Relaxed structures from a DFT study of Cl on N's site in ScAl7N8 (Cm)

They can include metastable forms and reference structures, such as a clean host or a free molecule. Learned potentials proposed many of the starting structures, and made any amorphous part.

A periodic cell (Al56ClN63Sc8, charge -1, atomic moments summing to 0.4 μB), relaxed in r2SCAN:
128
Lattice="-10.0372 -6.3218 -0.0035 10.0372 -6.3218 0.0035 0.0141 -6.3218 10.9645" pbc="T T T"
Al 0.029 -9.494 0.017
Sc -5.017 -9.429 0.045
N -2.936 -9.449 0.046
N -7.907 -6.319 -0.001
Al -5.926 -6.313 0.037
Sc -0.154 -6.339 0.034
N 2.061 -6.323 0.012
Al 5.026 -6.323 0.043
N 6.996 -6.327 0.034
Al 0.046 -3.135 0.014
Sc -4.996 -3.223 0.053
N -2.901 -3.216 0.055
Al 2.519 -7.874 0.947
Al -2.257 -7.845 0.945
Al 2.517 -4.771 0.942
Al -2.48 -11.038 0.953
N -0.577 -10.996 0.999
Al 2.388 -10.957 1.039
Al -7.638 -7.997 1.031
Al 7.57 -7.929 0.959
N 4.434 -7.835 0.99
N 4.428 -4.817 0.991
N -0.567 -1.639 0.999
N -0.407 -8.095 1.074
N -5.812 -7.864 1.071
N -5.829 -4.758 1.085
Al -2.245 -4.765 1.057
N -0.397 -4.539 1.055
Al -4.998 -11.072 2.75
Al -5.007 -7.873 2.745
N -3.101 -7.893 2.736
N -3.085 -11.074 2.767
Al -0.035 -11.039 2.79
N 1.856 -11.037 2.833
N -8.173 -7.926 2.826
Al 0.084 -7.931 2.805
N 1.985 -7.918 2.802
Al 5.038 -7.89 2.757
N 6.954 -7.887 2.773
Al 10.01 -7.918 2.794
Al -5.02 -4.758 2.758
N -3.112 -4.73 2.776
Al 0.095 -4.704 2.795
N 1.99 -4.72 2.799
Al -2.537 -9.467 3.647
N -0.658 -9.475 3.584
N -5.679 -6.32 3.558
Al -2.421 -6.322 3.596
N 4.416 -6.319 3.565
N -0.652 -3.163 3.582
Al -2.47 -12.638 3.677
N -0.562 -12.641 3.695
Al 2.475 -12.642 3.671
Al -7.442 -9.48 3.691
N -5.533 -9.474 3.684
Al 2.587 -9.482 3.696
N 4.495 -9.484 3.695
Al 7.503 -9.483 3.669
N -0.491 -6.315 3.68
Al 2.537 -6.32 3.666
Sc -0.001 -15.806 5.498
Sc -5.028 -12.643 5.504
N -2.96 -12.641 5.501
Al 0.025 -12.64 5.534
N 1.985 -12.643 5.528
N -7.962 -9.476 5.499
Al -4.977 -9.481 5.527
N -3.039 -9.488 5.517
Sc -0.008 -9.474 5.495
N 2.068 -9.489 5.503
Al 5.054 -9.481 5.533
N 6.995 -9.477 5.52
Sc -5.011 -6.323 5.482
N -2.945 -6.323 5.464
Al 0.023 -6.317 5.523
N 1.99 -6.317 5.519
Al -2.47 -14.211 6.436
Al 2.578 -14.237 6.443
Al 7.554 -11.078 6.439
Al -7.482 -11.038 6.432
Al 2.577 -11.048 6.442
Al -2.482 -7.887 6.433
Al 2.547 -7.924 6.428
N -0.584 -14.139 6.474
Al -2.466 -11.081 6.455
N -0.582 -11.14 6.47
N -5.6 -10.96 6.487
N 4.459 -10.973 6.49
N -5.579 -7.993 6.489
N 4.423 -8.002 6.483
N -0.605 -7.8 6.474
N -0.605 -4.834 6.471
Al -5.009 -14.214 8.245
N -3.095 -14.219 8.227
Al 0.096 -14.215 8.221
N 1.991 -14.228 8.243
Al 0.098 -11.052 8.212
N 1.993 -11.054 8.241
Al 10.018 -11.057 8.23
N -8.161 -11.04 8.213
Al -0.018 -7.9 8.226
N 1.876 -7.922 8.214
Al -4.992 -11.082 8.254
N -3.064 -11.109 8.276
Al 5.058 -11.034 8.262
N 6.97 -11.033 8.268
Al -4.984 -7.932 8.261
N -3.069 -7.938 8.264
N -0.451 -12.622 8.935
Al -7.604 -12.643 9.001
N -5.755 -12.645 9.048
N -0.623 -6.319 9.037
N -0.52 -15.792 9.142
Al 2.528 -15.813 9.139
Al -2.297 -12.721 9.102
Al 7.517 -12.643 9.144
N -5.62 -9.511 9.07
N -0.52 -9.487 9.143
Al 2.53 -9.472 9.13
N 4.411 -9.461 9.063
Al -2.432 -15.743 9.185
Al 2.57 -12.642 9.171
N 4.507 -12.644 9.155
Al -2.431 -9.532 9.177
Cl -3.778 -12.612 10.939
Sc 0.019 -18.957 10.962
N 1.961 -15.793 10.962
N 1.978 -9.488 10.959

A periodic cell (Al28ClN31Sc4, charge +2), relaxed in HSE06:
64
Lattice="-5.0116 6.3218 5.4805 5.0116 6.3218 -5.4805 -5.0257 6.3218 -5.484" pbc="T T T"
Al 0.04 11.046 -8.173
N -0.636 9.475 -7.407
Al -2.519 9.452 -7.29
Al -2.434 12.643 -7.304
N -0.53 12.642 -7.305
Al -0.716 6.319 -5.469
Cl 1.905 6.32 -5.461
Al -4.984 9.505 -5.475
N -3.061 9.485 -5.473
Sc 0.003 9.469 -5.482
N 2.079 9.504 -5.479
N -2.961 12.642 -5.493
Al -4.984 15.779 -5.476
N -3.062 15.799 -5.472
Al -2.468 11.061 -4.591
Al -2.467 14.223 -4.592
N -0.656 7.853 -4.472
N -5.526 7.979 -4.495
Al -2.528 7.974 -4.473
N -5.61 10.975 -4.508
N -0.59 11.139 -4.511
N -5.61 14.309 -4.508
N -5.526 17.304 -4.495
Al 2.707 8.219 -4.346
N -3.082 11.035 -2.767
Al 0.036 11.053 -2.76
N -3.08 14.25 -2.767
N -3.087 4.716 -2.685
N 1.943 4.731 -2.697
Al 0.02 4.759 -2.736
Al -4.972 7.917 -2.692
N -3.087 7.923 -2.685
Al 0.019 7.881 -2.736
N 1.942 7.909 -2.698
Al -5.007 11.041 -2.747
Al -5.006 14.242 -2.748
Al -2.381 12.642 -2.202
N -0.612 6.32 -1.936
N -5.65 9.487 -1.926
Al -7.509 12.641 -1.944
N -5.603 12.642 -1.869
N -0.569 12.642 -1.933
Al -2.417 3.154 -1.823
N -0.514 3.156 -1.827
Al -2.498 6.32 -1.837
Al -7.532 9.509 -1.808
Al -2.418 9.486 -1.824
N -0.515 9.484 -1.827
Al -4.995 6.32 0.024
N -3.041 6.32 0.005
Sc 0.003 6.32 -0.007
Sc -5.01 9.493 -0.002
N -2.934 9.459 0.001
Sc -9.943 12.641 -0.012
N -7.816 12.643 -0.01
Al -2.462 4.766 0.921
Al -2.461 7.875 0.921
N -5.601 7.823 0.97
Al -7.54 10.99 1.007
N -5.667 11.108 1.009
Al -2.305 10.743 1.135
N -3.084 4.736 2.729
Al -4.974 7.909 2.721
N -3.083 7.904 2.729

A periodic cell (Al28ClN31Sc4, charge +1, net moment 1 μB), relaxed in HSE06:
64
Lattice="-5.0116 6.3218 5.4805 5.0116 6.3218 -5.4805 -5.0257 6.3218 -5.484" pbc="T T T"
Sc -0.048 12.64 -10.894
Al 0.065 11.023 -8.129
N -0.628 9.457 -7.369
Al -2.514 9.463 -7.296
Al -2.421 12.642 -7.329
N -0.512 12.642 -7.289
N -2.846 6.321 -5.471
Al -0.789 6.322 -5.463
Al -4.962 9.54 -5.467
N -3.049 9.51 -5.479
Sc -5.001 12.642 -5.481
N -2.933 12.643 -5.499
Al -4.958 15.742 -5.467
N -3.046 15.775 -5.48
Sc 0.024 9.438 -5.445
N 2.111 9.447 -5.443
Al -2.451 11.065 -4.591
Al -2.45 14.22 -4.591
Al -2.586 7.979 -4.461
N -5.61 10.994 -4.498
N -0.574 11.136 -4.498
N -5.609 14.289 -4.498
N -0.714 7.858 -4.444
N -5.428 8.073 -4.445
Al 2.765 8.062 -4.372
N -5.416 17.205 -4.441
N -3.082 11.037 -2.772
N -3.082 14.25 -2.773
N 1.948 4.734 -2.707
Al 0.019 4.762 -2.736
Al -4.95 7.939 -2.652
Al 0.018 7.88 -2.735
N 1.947 7.908 -2.706
Al -5.02 11.055 -2.737
Al 0.031 11.053 -2.736
Al -5.019 14.23 -2.736
N -3.07 4.712 -2.639
N -3.073 7.931 -2.64
Al -2.41 12.644 -2.166
N -0.602 6.321 -1.922
N -5.639 9.505 -1.89
Al -7.563 12.643 -1.926
N -5.676 12.642 -1.888
N -0.594 12.643 -1.915
Al -2.413 3.142 -1.794
N -0.512 3.162 -1.814
Al -2.486 6.322 -1.809
Al -7.524 9.501 -1.815
Al -2.413 9.502 -1.794
N -0.512 9.481 -1.813
Cl -3.416 12.654 -0.087
Al -4.98 6.321 0.041
N -3.034 6.323 0.03
Sc -4.986 9.527 0.035
N -2.899 9.522 0.038
Al -2.457 4.74 0.937
Al -2.457 7.906 0.937
N -5.585 7.828 0.982
Al -7.598 10.985 1.019
N -5.724 11.108 1.034
Al -2.237 10.908 1.108
N -3.097 4.73 2.739
Al -4.98 7.911 2.744
N -3.096 7.913 2.739

A periodic cell (Al28ClN31Sc4), relaxed in HSE06:
64
Lattice="-5.0116 6.3218 5.4805 5.0116 6.3218 -5.4805 -5.0257 6.3218 -5.484" pbc="T T T"
Al 0.078 11.014 -8.102
N -0.618 9.446 -7.352
Al -2.506 9.485 -7.315
Al -2.421 12.642 -7.338
N -0.508 12.642 -7.282
Al -0.899 6.323 -5.465
Al -4.951 9.546 -5.469
N -3.046 9.539 -5.494
Sc -4.99 12.643 -5.476
N -2.921 12.643 -5.499
Al -4.948 15.738 -5.468
N -3.043 15.747 -5.495
Sc 4.945 6.319 -5.422
Sc 0.046 9.393 -5.43
N 2.149 9.383 -5.426
Al -2.434 11.074 -4.583
Al -2.433 14.211 -4.583
Al -2.661 7.997 -4.451
N -5.601 10.994 -4.503
N -0.554 11.12 -4.519
N -5.601 14.291 -4.503
N -0.792 7.87 -4.423
Al 2.833 7.878 -4.426
N -5.318 8.086 -4.422
N -5.311 17.196 -4.419
Al 0.034 11.044 -2.753
N -3.072 11.052 -2.761
N -3.071 14.234 -2.763
N 1.958 4.748 -2.733
Al 0.019 4.766 -2.749
Al 0.017 7.877 -2.748
N 1.957 7.894 -2.732
Al -5.024 11.064 -2.738
Al -5.024 14.22 -2.738
N -3.063 4.705 -2.596
Al -4.936 7.947 -2.623
N -3.066 7.937 -2.597
Al -2.402 12.643 -2.057
Al -7.606 12.642 -1.956
N -0.557 12.643 -1.957
N -0.588 6.321 -1.915
N -5.63 9.517 -1.874
N -5.743 12.641 -1.94
Al -2.403 3.123 -1.777
N -0.503 3.161 -1.816
Al -2.471 6.321 -1.792
Al -7.517 9.479 -1.835
Al -2.404 9.52 -1.777
N -0.503 9.481 -1.814
Cl -3.708 12.661 -0.126
Al -4.963 6.321 0.042
N -3.017 6.322 0.048
Sc -4.967 9.57 0.049
N -7.881 12.643 -0.006
N -2.865 9.584 0.055
Al -2.446 4.7 0.936
Al -2.447 7.944 0.936
N -5.564 7.843 0.961
Al -7.672 10.968 1.029
N -5.8 11.098 1.054
Al -2.173 11.086 1.054
N -3.102 4.709 2.727
Al -4.976 7.92 2.728
N -3.101 7.933 2.727

A periodic cell (Al28ClN31Sc4, charge -1, net moment 1 μB), relaxed in HSE06:
64
Lattice="-5.0116 6.3218 5.4805 5.0116 6.3218 -5.4805 -5.0257 6.3218 -5.484" pbc="T T T"
Al 0.083 11.009 -8.101
N -0.625 9.442 -7.357
Al -2.421 12.641 -7.361
Al -2.51 9.49 -7.305
N -0.508 12.636 -7.282
N -2.9 6.324 -5.485
Sc 4.878 6.344 -5.471
Al -4.961 9.54 -5.463
N -3.057 9.554 -5.477
Sc -4.975 12.64 -5.481
N -2.911 12.642 -5.508
Al -4.938 15.729 -5.476
N -3.04 15.726 -5.519
Al -0.95 6.322 -5.437
Sc 0.034 9.374 -5.437
N 2.128 9.419 -5.429
Al -2.429 14.204 -4.575
Al 2.817 7.84 -4.549
N -5.584 11.001 -4.493
Al -2.432 11.094 -4.547
N -0.551 11.106 -4.545
N -5.594 14.282 -4.504
N -0.842 7.882 -4.404
Al -2.705 7.998 -4.442
N -5.322 8.082 -4.406
N -5.27 17.185 -4.422
Al 0.008 4.76 -2.755
Al 0.02 7.873 -2.757
N 1.965 7.883 -2.779
Al 0.068 11.015 -2.789
N -3.071 14.231 -2.769
N 1.952 4.737 -2.732
Al -5.001 11.088 -2.718
N -3.042 11.112 -2.708
Al -5.016 14.207 -2.729
N -3.063 4.701 -2.58
Al -4.949 7.945 -2.619
N -3.077 7.947 -2.578
N -0.43 12.613 -2.053
Al -7.639 12.635 -1.951
N -0.588 6.32 -1.916
Al -7.502 9.456 -1.861
N -5.616 9.524 -1.872
N -5.765 12.64 -1.924
Al -2.298 12.722 -1.896
Al -2.396 3.094 -1.767
N -0.492 3.158 -1.817
Al -2.474 6.322 -1.791
Al -2.401 9.544 -1.773
N -0.498 9.474 -1.819
Al -4.961 6.317 0.04
Cl -3.804 12.689 -0.044
N -3.012 6.327 0.053
Sc -4.97 9.587 0.052
N -2.86 9.582 0.06
Al -2.435 4.7 0.935
N -5.556 7.852 0.942
Al -2.437 7.948 0.937
Al -7.736 10.96 1.025
Al -2.154 11.087 1.047
N -5.854 11.077 1.067
N -3.074 4.684 2.714
Al -4.952 7.92 2.707
N -3.081 7.945 2.723

A periodic cell (Al28ClN31Sc4, charge -2, net moment 2 μB), relaxed in HSE06:
64
Lattice="-5.0116 6.3218 5.4805 5.0116 6.3218 -5.4805 -5.0257 6.3218 -5.484" pbc="T T T"
Al 0.084 11.012 -8.102
N -0.612 9.437 -7.367
Al -2.413 12.642 -7.408
Al -2.496 9.506 -7.344
N -0.5 12.644 -7.289
Al -4.941 9.552 -5.483
N -3.041 9.569 -5.518
Sc -4.957 12.642 -5.498
N -2.898 12.642 -5.535
Al -4.942 15.731 -5.489
N -3.045 15.711 -5.523
Al -0.978 6.313 -5.44
Sc 0.035 9.361 -5.444
N 2.13 9.411 -5.428
Al -2.424 11.093 -4.571
N -0.542 11.102 -4.564
Al -2.424 14.194 -4.573
Al 2.863 7.829 -4.546
Al -2.757 8 -4.46
N -5.586 11.01 -4.515
N -5.585 14.276 -4.516
N -0.87 7.884 -4.417
N -5.245 8.111 -4.413
N -5.223 17.177 -4.414
N 1.956 4.742 -2.781
Al 0.008 4.763 -2.776
Al 0.014 7.875 -2.778
N 1.958 7.897 -2.782
Al 0.075 11.022 -2.803
N -3.054 11.094 -2.755
N -3.056 14.193 -2.755
Al -5.002 11.091 -2.735
Al -5.003 14.196 -2.737
N -3.062 4.692 -2.563
N -3.06 7.949 -2.572
Al -4.928 7.955 -2.625
N -0.376 12.643 -2.115
Al -7.664 12.644 -1.96
N -0.583 6.321 -1.928
Al -7.505 9.457 -1.863
N -5.62 9.529 -1.883
N -5.782 12.645 -1.94
Al -2.393 3.071 -1.767
N -0.489 3.164 -1.832
Al -2.47 6.321 -1.796
N -0.488 9.475 -1.838
Al -2.391 9.57 -1.769
Al -2.254 12.645 -1.832
Al -4.957 6.322 0.03
N -3.009 6.321 0.048
Sc -4.971 9.609 0.04
N -7.926 12.645 -0.022
Cl -3.839 12.609 -0.034
Sc -0.189 12.645 -0.026
N -2.872 9.55 0.052
Al -2.434 4.695 0.923
N -5.553 7.864 0.915
Al -2.432 7.945 0.923
Al -2.143 11.133 0.936
Al -7.791 10.961 1.022
N -5.9 11.068 1.072
N -3.066 4.681 2.702
Al -4.937 7.942 2.677
N -3.067 7.961 2.701

A periodic cell (Al28ClN31Sc4, charge +1, net moment 1 μB), relaxed in HSE06:
64
Lattice="-5.0116 6.3218 5.4805 5.0116 6.3218 -5.4805 -5.0257 6.3218 -5.484" pbc="T T T"
Al 0.047 11.049 -8.195
N -0.642 9.481 -7.415
Al -2.522 9.444 -7.288
Al -2.428 12.642 -7.302
N -0.53 12.641 -7.309
Al -0.735 6.32 -5.459
Cl 1.929 6.319 -5.453
Al -4.981 9.493 -5.475
N -3.057 9.474 -5.47
Sc 0.007 9.468 -5.49
N 2.079 9.506 -5.483
Sc -5.014 12.642 -5.491
N -2.95 12.641 -5.488
Al -4.981 15.79 -5.475
N -3.057 15.809 -5.468
N -2.701 6.321 -5.421
Al -2.465 11.049 -4.593
Al -2.465 14.233 -4.594
N -0.629 7.865 -4.461
N -5.534 8.007 -4.49
Al -2.517 7.956 -4.457
N -5.613 10.977 -4.522
N -0.59 11.134 -4.52
N -5.613 14.306 -4.522
N -5.534 17.275 -4.49
Al 2.708 8.227 -4.343
Al -5.037 11.047 -2.751
N -3.113 11.018 -2.78
Al 0.035 11.08 -2.752
Al -5.037 14.236 -2.751
N -3.113 14.266 -2.78
N -3.079 4.714 -2.672
N 1.948 4.732 -2.689
Al 0.026 4.75 -2.731
Al -4.965 7.912 -2.714
N -3.08 7.925 -2.671
Al 0.025 7.889 -2.732
N 1.947 7.908 -2.689
Al -2.45 12.642 -2.219
N -0.665 12.642 -2.022
N -0.608 6.32 -1.936
N -5.654 9.48 -1.934
Al -7.591 12.641 -1.867
N -5.627 12.642 -1.872
Al -2.417 3.15 -1.823
N -0.517 3.148 -1.828
Al -2.495 6.319 -1.834
Al -7.533 9.517 -1.807
Al -2.418 9.49 -1.824
N -0.517 9.492 -1.828
Sc -9.95 12.642 -0.069
Al -5 6.32 0.021
N -3.049 6.32 0.003
Sc -5.004 9.493 -0.01
N -2.932 9.455 -0.004
Al -2.463 4.769 0.921
Al -2.463 7.871 0.921
N -5.602 7.828 0.961
Al -7.528 11.007 1.022
N -5.64 11.096 1.02
Al -2.304 10.734 1.137
N -3.08 4.731 2.72
Al -4.976 7.882 2.728
N -3.08 7.908 2.721

A periodic cell (Al28ClN31Sc4, charge -4), relaxed in HSE06:
64
Lattice="-5.0116 6.3218 5.4805 5.0116 6.3218 -5.4805 -5.0257 6.3218 -5.484" pbc="T T T"
Al 0.114 11.007 -8.096
Al -2.387 12.642 -7.523
N -0.608 9.434 -7.385
Al -2.49 9.526 -7.374
Al -2.492 15.758 -7.374
N -0.475 12.641 -7.28
Al 2.634 9.312 -7.211
N -3.021 9.6 -5.561
N -2.874 12.642 -5.581
N -3.02 15.685 -5.559
Al -4.917 9.557 -5.513
Sc -4.926 12.642 -5.521
Al -4.917 15.727 -5.511
Al -1.034 6.322 -5.435
Sc 0.012 9.34 -5.447
N 2.097 9.425 -5.409
Al 2.888 7.764 -4.632
Al -2.421 11.102 -4.589
N -0.541 11.096 -4.571
Al -2.422 14.181 -4.589
Al -2.87 8.013 -4.453
N -5.589 11.011 -4.547
N -5.589 14.272 -4.546
N -0.943 7.899 -4.41
N -5.051 8.129 -4.41
N -5.057 17.155 -4.41
N 1.931 4.73 -2.805
Al -0.005 4.764 -2.798
Al -0.007 7.876 -2.796
N 1.929 7.911 -2.803
Al 0.092 11.007 -2.814
Al -5.006 11.098 -2.756
N -3.072 11.101 -2.797
Al -5.005 14.185 -2.755
N -3.071 14.182 -2.797
Al -4.898 7.953 -2.614
N -3.036 4.676 -2.516
N -3.037 7.963 -2.512
N -0.243 12.641 -2.155
Al -7.734 12.641 -1.965
N -5.82 12.641 -1.963
N -0.48 3.17 -1.85
N -0.582 6.32 -1.933
N -5.621 9.527 -1.905
Al -2.467 6.32 -1.781
N -0.481 9.471 -1.847
Al -2.379 9.649 -1.73
Al -2.17 12.64 -1.726
Al -4.953 6.319 0.038
Sc -5.002 9.619 0.033
N -7.946 12.641 -0.036
Sc -0.223 12.642 -0.03
Cl -3.902 12.658 -0.018
N -3.009 6.32 0.064
N -2.918 9.538 0.072
Al -2.124 11.199 0.847
Al -2.437 4.688 0.912
N -5.553 7.864 0.91
Al -2.438 7.952 0.912
Al -7.877 10.95 1.026
N -5.949 11.066 1.067
N -3.05 4.658 2.685
Al -4.919 7.954 2.667
N -3.05 7.982 2.685

A periodic cell (Al28ClN31Sc4, charge -3, net moment 1 μB), relaxed in HSE06:
64
Lattice="-5.0116 6.3218 5.4805 5.0116 6.3218 -5.4805 -5.0257 6.3218 -5.484" pbc="T T T"
Al 0.083 11.012 -8.1
Al -2.402 12.64 -7.462
N -0.599 9.43 -7.366
Al -2.487 9.519 -7.367
N -0.488 12.644 -7.279
Al -2.501 15.778 -7.33
N -3.037 9.585 -5.554
N -2.882 12.64 -5.552
Cl 1.137 6.362 -5.495
Al -4.932 9.565 -5.501
Sc -4.939 12.646 -5.507
Al -4.94 15.736 -5.487
N -3.039 15.702 -5.511
Al -1.006 6.33 -5.43
Sc 0.044 9.336 -5.438
N 2.15 9.387 -5.411
Al -2.418 11.086 -4.594
N -0.533 11.088 -4.569
Al -2.421 14.179 -4.562
Al 2.893 7.792 -4.482
Al -2.829 8.014 -4.455
N -5.59 11.018 -4.531
N -5.581 14.274 -4.519
N -0.923 7.907 -4.403
N -5.153 8.134 -4.409
N -5.173 17.178 -4.411
N 1.943 4.739 -2.798
Al 0.006 4.766 -2.784
Al -0.011 7.88 -2.775
N 1.929 7.918 -2.752
Al 0.083 11.018 -2.803
N -3.078 11.069 -2.803
Al -5.013 11.089 -2.747
Al -4.995 14.18 -2.733
N -3.045 14.158 -2.741
Al -4.912 7.957 -2.612
N -3.061 4.682 -2.54
N -3.052 7.956 -2.537
N -0.316 12.656 -2.146
Al -7.696 12.646 -1.959
N -0.589 6.318 -1.926
N -5.629 9.528 -1.887
N -5.802 12.638 -1.944
Al -2.393 3.044 -1.758
N -0.494 3.164 -1.841
Al -2.474 6.32 -1.784
N -0.485 9.475 -1.833
Al -2.208 12.536 -1.794
Al -2.385 9.614 -1.739
Al -4.957 6.319 0.038
Sc -4.988 9.615 0.04
N -7.938 12.646 -0.025
Sc -0.21 12.641 -0.03
N -3.011 6.313 0.06
N -2.905 9.539 0.067
Al -2.141 11.207 0.849
Al -2.432 4.684 0.922
N -5.553 7.865 0.911
Al -2.433 7.948 0.922
Al -7.827 10.966 1.028
N -5.92 11.079 1.071
N -3.06 4.671 2.701
Al -4.925 7.954 2.665
N -3.056 7.972 2.694

A periodic cell (Al28ClN31Sc4, charge +2), relaxed in DD-RSH-CAM:
64
Lattice="-5.0116 6.3218 5.4805 5.0116 6.3218 -5.4805 -5.0257 6.3218 -5.484" pbc="T T T"
Al 0.04 11.043 -8.173
N -0.637 9.474 -7.407
Al -2.518 9.451 -7.29
Al -2.432 12.643 -7.306
N -0.529 12.642 -7.305
Al -0.723 6.319 -5.467
Cl 1.913 6.32 -5.461
Al -4.983 9.507 -5.474
N -3.061 9.486 -5.473
Sc 0.004 9.469 -5.481
N 2.081 9.506 -5.477
N -2.958 12.642 -5.495
Al -4.984 15.777 -5.475
N -3.061 15.799 -5.472
Al -2.465 11.062 -4.592
Al -2.465 14.222 -4.594
N -0.66 7.851 -4.473
N -5.527 7.984 -4.493
Al -2.528 7.976 -4.471
N -5.61 10.976 -4.507
N -0.59 11.14 -4.511
N -5.609 14.308 -4.507
N -5.528 17.3 -4.493
Al 2.708 8.223 -4.344
N -3.081 11.037 -2.769
Al 0.036 11.054 -2.761
N -3.08 14.248 -2.769
N -3.088 4.715 -2.685
N 1.943 4.729 -2.698
Al 0.018 4.76 -2.739
Al -4.973 7.919 -2.693
N -3.089 7.924 -2.685
Al 0.017 7.88 -2.739
N 1.942 7.912 -2.699
Al -5.007 11.041 -2.748
Al -5.006 14.243 -2.749
Al -2.38 12.642 -2.206
N -0.613 6.32 -1.938
N -5.65 9.488 -1.926
Al -7.508 12.641 -1.943
N -5.607 12.642 -1.867
N -0.57 12.642 -1.936
Al -2.415 3.153 -1.822
N -0.514 3.156 -1.827
Al -2.499 6.32 -1.838
Al -7.532 9.51 -1.808
Al -2.417 9.487 -1.823
N -0.515 9.484 -1.827
Al -4.995 6.32 0.025
N -3.039 6.32 0.005
Sc 0.005 6.32 -0.009
Sc -5.009 9.494 -0.001
N -2.932 9.457 0.003
Sc -9.947 12.641 -0.011
N -7.818 12.643 -0.008
Al -2.459 4.767 0.923
Al -2.459 7.874 0.923
N -5.601 7.822 0.97
Al -7.54 10.988 1.008
N -5.672 11.11 1.009
Al -2.304 10.738 1.136
N -3.085 4.737 2.73
Al -4.974 7.908 2.72
N -3.084 7.902 2.73

A periodic cell (Al28ClN31Sc4, charge +1, net moment 1 μB), relaxed in DD-RSH-CAM:
64
Lattice="-5.0116 6.3218 5.4805 5.0116 6.3218 -5.4805 -5.0257 6.3218 -5.484" pbc="T T T"
Sc -0.046 12.64 -10.894
Al 0.066 11.021 -8.132
N -0.629 9.458 -7.37
Al -2.514 9.462 -7.294
Al -2.418 12.642 -7.332
N -0.509 12.642 -7.289
N -2.847 6.321 -5.47
Al -0.792 6.322 -5.462
Al -4.961 9.54 -5.464
N -3.048 9.509 -5.477
Sc -5 12.642 -5.482
N -2.932 12.643 -5.501
Al -4.958 15.743 -5.464
N -3.045 15.775 -5.478
Sc 0.024 9.438 -5.446
N 2.112 9.45 -5.442
Al -2.45 11.067 -4.592
Al -2.448 14.219 -4.592
Al -2.582 7.981 -4.459
N -5.609 10.994 -4.497
N -0.575 11.137 -4.497
N -5.609 14.289 -4.497
N -0.716 7.857 -4.444
N -5.429 8.073 -4.446
Al 2.766 8.067 -4.368
N -5.418 17.205 -4.442
N -3.082 11.038 -2.773
N -3.081 14.249 -2.775
N 1.947 4.731 -2.705
Al 0.017 4.764 -2.737
Al -4.949 7.94 -2.654
Al 0.016 7.879 -2.736
N 1.946 7.911 -2.705
Al -5.021 11.054 -2.738
Al 0.031 11.054 -2.737
Al -5.02 14.231 -2.738
N -3.071 4.711 -2.639
N -3.074 7.932 -2.64
Al -2.408 12.644 -2.17
N -0.604 6.321 -1.923
N -5.64 9.505 -1.892
Al -7.562 12.643 -1.928
N -5.681 12.642 -1.888
N -0.594 12.643 -1.916
Al -2.411 3.142 -1.794
N -0.513 3.161 -1.813
Al -2.487 6.322 -1.809
Al -7.525 9.502 -1.814
Al -2.412 9.502 -1.793
N -0.513 9.481 -1.813
Cl -3.419 12.655 -0.093
Al -4.98 6.321 0.043
N -3.033 6.322 0.031
Sc -4.986 9.527 0.034
N -2.898 9.52 0.039
Al -2.455 4.74 0.938
Al -2.454 7.905 0.938
N -5.585 7.828 0.983
Al -7.593 10.983 1.021
N -5.726 11.109 1.034
Al -2.237 10.903 1.112
N -3.098 4.73 2.739
Al -4.98 7.91 2.743
N -3.097 7.912 2.739

A periodic cell (Al28ClN31Sc4), relaxed in DD-RSH-CAM:
64
Lattice="-5.0116 6.3218 5.4805 5.0116 6.3218 -5.4805 -5.0257 6.3218 -5.484" pbc="T T T"
Al 0.08 11.013 -8.106
N -0.62 9.446 -7.355
Al -2.507 9.483 -7.313
Al -2.417 12.642 -7.34
N -0.505 12.642 -7.282
Al -0.899 6.323 -5.463
Al -4.949 9.545 -5.465
N -3.045 9.538 -5.492
Sc -4.989 12.642 -5.478
N -2.919 12.643 -5.501
Al -4.946 15.739 -5.465
N -3.042 15.748 -5.492
Sc 4.942 6.319 -5.42
Sc 0.044 9.396 -5.431
N 2.147 9.39 -5.426
Al -2.433 11.075 -4.584
Al -2.432 14.21 -4.585
N -5.601 10.993 -4.504
N -0.555 11.121 -4.517
N -5.601 14.292 -4.503
N -0.791 7.869 -4.423
Al 2.831 7.892 -4.42
Al -2.653 7.999 -4.449
N -5.321 8.087 -4.422
N -5.314 17.195 -4.419
Al 0.035 11.046 -2.753
N -3.072 11.053 -2.763
N -3.071 14.234 -2.765
N 1.957 4.745 -2.729
Al 0.016 4.767 -2.749
Al 0.014 7.876 -2.747
N 1.956 7.896 -2.729
Al -5.026 11.063 -2.74
Al -5.026 14.222 -2.74
N -3.064 4.704 -2.598
Al -4.934 7.949 -2.627
N -3.066 7.938 -2.598
Al -2.401 12.643 -2.065
Al -7.602 12.642 -1.957
N -0.557 12.643 -1.957
N -0.592 6.321 -1.916
N -5.632 9.516 -1.876
N -5.747 12.641 -1.942
Al -2.401 3.124 -1.777
N -0.503 3.161 -1.815
Al -2.474 6.321 -1.793
Al -7.519 9.481 -1.833
Al -2.402 9.52 -1.776
N -0.503 9.482 -1.813
Cl -3.712 12.662 -0.131
Al -4.963 6.321 0.044
N -3.016 6.322 0.047
Sc -4.969 9.568 0.048
N -7.88 12.643 -0.004
N -2.867 9.577 0.054
Al -2.444 4.702 0.938
Al -2.444 7.941 0.938
N -5.566 7.842 0.963
Al -7.664 10.966 1.031
N -5.799 11.099 1.054
Al -2.175 11.072 1.059
N -3.102 4.71 2.728
Al -4.976 7.918 2.727
N -3.101 7.932 2.728
